Relaxed structures: Pm-3m Na3OCl(100) on P-4m2 AlInP2(100) [zincblende (110)]

6 cells of Na3OCl(100) on 5 of AlInP2(100), with [012] along [02-1]; the film is strained by +0.9% and −4.4% in the plane and +0.9% along its normal. The learned potential PET-MAD placed the film on the substrate, for up to three pairs of terminations. DFT then relaxed up to 6 Å on each side of the interface, with the rest of the substrate held and the rest of the film rigid, and the same atoms of each slab alone.

The strained slab of Pm-3m Na3OCl(100) alone (30 Cl, 90 Na and 30 O atoms), relaxed in r2SCAN+rVV10:
150
Lattice="-7.9992 5.688 0 -3.9996 -11.3759 0 0 0 33.6" pbc="T T F"
Na -6.09 -8.894 6.611
Na -8.204 -5.061 6.622
Na -3.994 -3.226 6.605
Na -10.082 -1.354 6.632
Na -6.238 0.663 6.628
Na -8.099 4.336 6.641
Cl -5.112 -6.062 6.706
Cl -11.126 -4.16 6.693
Cl -7.184 -2.228 6.715
Cl -3.092 -0.377 6.712
Cl -9.133 1.539 6.678
Cl -5.146 3.442 6.711
Na -5.166 -1.326 8.741
O -6.124 -8.899 8.805
Na -4.093 -8.015 8.806
Na -7.155 -7.011 8.788
Na -10.166 -5.946 8.838
Na -3.227 -5.155 8.844
O -8.126 -5.091 8.813
Na -6.112 -4.172 8.774
O -4.122 -3.206 8.796
Na -2.09 -2.323 8.843
O -10.126 -1.307 8.83
Na -8.176 -0.255 8.838
Na -1.205 0.539 8.817
O -6.133 0.597 8.817
Na -4.109 1.497 8.799
O -8.118 4.378 8.833
Na -9.017 -3.142 8.907
Na -6.999 2.556 8.942
Na -6.122 -8.886 11.042
Na -8.097 -5.125 11.05
Na -4.145 -3.18 11.041
Cl -7.118 -2.258 11.05
Cl -3.122 -0.355 11.046
Na -6.099 0.538 11.05
Cl -5.117 3.438 11.048
Cl -5.132 -6.038 11.05
Cl -11.136 -4.146 11.06
Na -10.153 -1.294 11.06
Cl -9.138 1.549 11.056
Na -8.155 4.404 11.061
O -6.126 -8.888 13.279
Na -4.126 -7.94 13.279
Na -7.126 -6.992 13.279
Na -10.126 -6.044 13.279
O -8.126 -5.096 13.279
Na -3.126 -5.096 13.279
Na -6.126 -4.148 13.279
Na -9.126 -3.2 13.279
O -4.126 -3.2 13.279
Na -2.126 -2.252 13.279
O -10.126 -1.304 13.279
Na -5.126 -1.304 13.279
Na -8.126 -0.356 13.279
O -6.126 0.592 13.279
Na -1.126 0.592 13.279
Na -4.126 1.54 13.279
Na -7.126 2.488 13.279
O -8.126 4.384 13.279
Na -6.126 -8.888 15.516
Cl -5.126 -6.044 15.516
Na -8.126 -5.096 15.516
Cl -11.126 -4.148 15.516
Na -4.126 -3.2 15.516
Cl -7.126 -2.252 15.516
Na -10.126 -1.304 15.516
Cl -3.126 -0.356 15.516
Na -6.126 0.592 15.516
Cl -9.126 1.54 15.516
Cl -5.126 3.436 15.516
Na -8.126 4.384 15.516
O -6.126 -8.888 17.753
Na -4.126 -7.94 17.753
Na -7.126 -6.992 17.753
Na -10.126 -6.044 17.753
O -8.126 -5.096 17.753
Na -3.126 -5.096 17.753
Na -6.126 -4.148 17.753
Na -9.126 -3.2 17.753
O -4.126 -3.2 17.753
Na -2.126 -2.252 17.753
O -10.126 -1.304 17.753
Na -5.126 -1.304 17.753
Na -8.126 -0.356 17.753
O -6.126 0.592 17.753
Na -1.126 0.592 17.753
Na -4.126 1.54 17.753
Na -7.126 2.488 17.753
O -8.126 4.384 17.753
Na -6.126 -8.888 19.99
Cl -5.126 -6.044 19.99
Na -8.126 -5.096 19.99
Cl -11.126 -4.148 19.99
Na -4.126 -3.2 19.99
Cl -7.126 -2.252 19.99
Na -10.126 -1.304 19.99
Cl -3.126 -0.356 19.99
Na -6.126 0.592 19.99
Cl -9.126 1.54 19.99
Cl -5.126 3.436 19.99
Na -8.126 4.384 19.99
O -6.126 -8.888 22.227
Na -4.126 -7.94 22.227
Na -7.126 -6.992 22.227
Na -10.126 -6.044 22.227
O -8.126 -5.096 22.227
Na -3.126 -5.096 22.227
Na -6.126 -4.148 22.227
Na -9.126 -3.2 22.227
O -4.126 -3.2 22.227
Na -2.126 -2.252 22.227
O -10.126 -1.304 22.227
Na -5.126 -1.304 22.227
Na -8.126 -0.356 22.227
O -6.126 0.592 22.227
Na -1.126 0.592 22.227
Na -4.126 1.54 22.227
Na -7.126 2.488 22.227
O -8.126 4.384 22.227
Na -6.125 -8.89 24.462
Cl -5.132 -6.042 24.467
Na -8.125 -5.098 24.462
Cl -11.132 -4.146 24.467
Na -4.125 -3.203 24.462
Cl -7.132 -2.25 24.467
Na -10.124 -1.307 24.462
Cl -3.132 -0.354 24.467
Na -6.125 0.59 24.462
Cl -9.132 1.542 24.467
Cl -5.132 3.438 24.467
Na -8.125 4.381 24.462
Na -4.119 -7.947 26.541
Na -10.118 -6.051 26.541
Na -6.119 -4.155 26.541
Na -2.119 -2.259 26.541
Na -8.119 -0.363 26.541
Na -4.119 1.533 26.541
O -6.124 -8.889 26.699
O -8.123 -5.096 26.699
O -4.124 -3.2 26.699
O -10.123 -1.305 26.699
O -6.124 0.591 26.699
O -8.123 4.383 26.699
Na -7.125 -6.994 26.995
Na -3.126 -5.098 26.995
Na -9.125 -3.202 26.995
Na -5.126 -1.306 26.995
Na -1.126 0.59 26.995
Na -7.125 2.486 26.995
